Relaxed point defects in Hf4Zr3N8 (C2/m)

Each is one defect in a periodic cell, named by the atoms that it adds and removes. Nearby atoms may have rearranged, and its site needn't be the most stable one. Unless it was free, the lattice is the bulk crystal's, which may come from another functional.

S in place of one N atom (Hf24N47SZr18), relaxed in r2SCAN:
90
Lattice="-4.5171 9.0587 4.5307 -4.5171 -9.0587 4.5307 9.0666 4.5294 4.5309" pbc="T T T"
N -0.027 0 2.127
Zr -0.012 -2.269 2.264
Zr 2.263 0.001 2.264
Zr -0.013 2.268 2.263
N 2.259 2.277 2.27
Hf -2.312 -2.468 4.518
N -0.002 -2.393 4.532
Hf 2.262 -2.26 4.53
N -4.512 -2.175 4.53
S -1.929 -0.001 4.522
N 2.347 -0.002 4.546
Hf 4.527 -0.003 4.528
N -4.512 2.172 4.532
N 4.531 2.167 4.526
Hf 2.263 2.259 4.537
N 0.001 2.392 4.533
Hf -2.307 2.466 4.527
Hf 0.021 4.546 4.536
N 2.194 4.521 4.525
N 6.884 4.53 4.489
N 0.014 6.713 4.537
Hf -2.25 6.795 4.532
N -2.175 -4.585 4.564
N -2.171 4.585 4.556
Hf 2.285 6.77 4.552
Hf 6.75 4.528 6.596
N -0.007 -4.535 6.706
N -4.529 0 6.696
N 4.511 -0.005 6.695
N -0.002 4.535 6.708
N 4.525 9.064 6.709
Hf -2.237 -4.551 6.833
Zr -4.506 -2.273 6.809
N -2.255 -2.313 6.813
Zr 0 -2.265 6.797
Zr 4.538 -2.263 6.787
N -6.774 -2.222 6.793
N 2.268 -2.232 6.782
Hf -6.776 0.001 6.801
Hf 2.266 0.004 6.789
N 2.266 2.238 6.796
Zr 4.543 2.249 6.782
Zr -4.506 2.274 6.809
N -2.258 2.315 6.811
Zr -0.003 2.267 6.799
N 6.796 2.277 6.773
Zr 2.275 4.528 6.79
Hf -2.241 4.55 6.827
N -2.26 6.782 6.798
Zr 0.012 6.801 6.798
N 2.282 6.816 6.815
Zr 4.552 6.808 6.79
N 6.801 6.781 6.773
Hf 2.28 9.056 6.797
Zr 0.015 11.315 6.797
N -4.485 -4.528 6.895
N 0.025 0.002 6.925
N -4.492 4.528 6.893
N 4.571 4.529 6.893
N 0.031 9.057 6.892
Zr -2.305 -0.001 6.996
Hf 2.294 -2.227 9.043
N -6.859 0 9.035
N 2.206 0.012 9.029
N -2.33 4.538 9.048
N 2.194 9.046 9.035
N 4.549 -2.352 9.054
N 0.023 -2.172 9.063
N -2.16 0.001 9.141
Hf 0.031 0.003 9.076
N 0.027 2.181 9.065
Hf -6.771 2.266 9.056
N -4.507 2.345 9.068
Hf -2.233 2.289 9.075
Hf 2.282 2.256 9.058
Hf -4.497 4.513 9.065
N 2.401 4.53 9.081
Hf 4.514 4.528 9.061
Hf 2.278 6.805 9.065
N 0.018 6.883 9.059
Hf 2.291 11.283 9.051
N 4.549 11.413 9.056
Zr 2.304 0.019 11.302
N -2.231 2.237 11.331
Zr 0.03 2.263 11.326
Zr -2.237 4.53 11.323
N 2.29 6.751 11.323
Zr 2.29 9.04 11.304
N 0.055 4.529 11.408
Hf 0.045 4.53 13.573
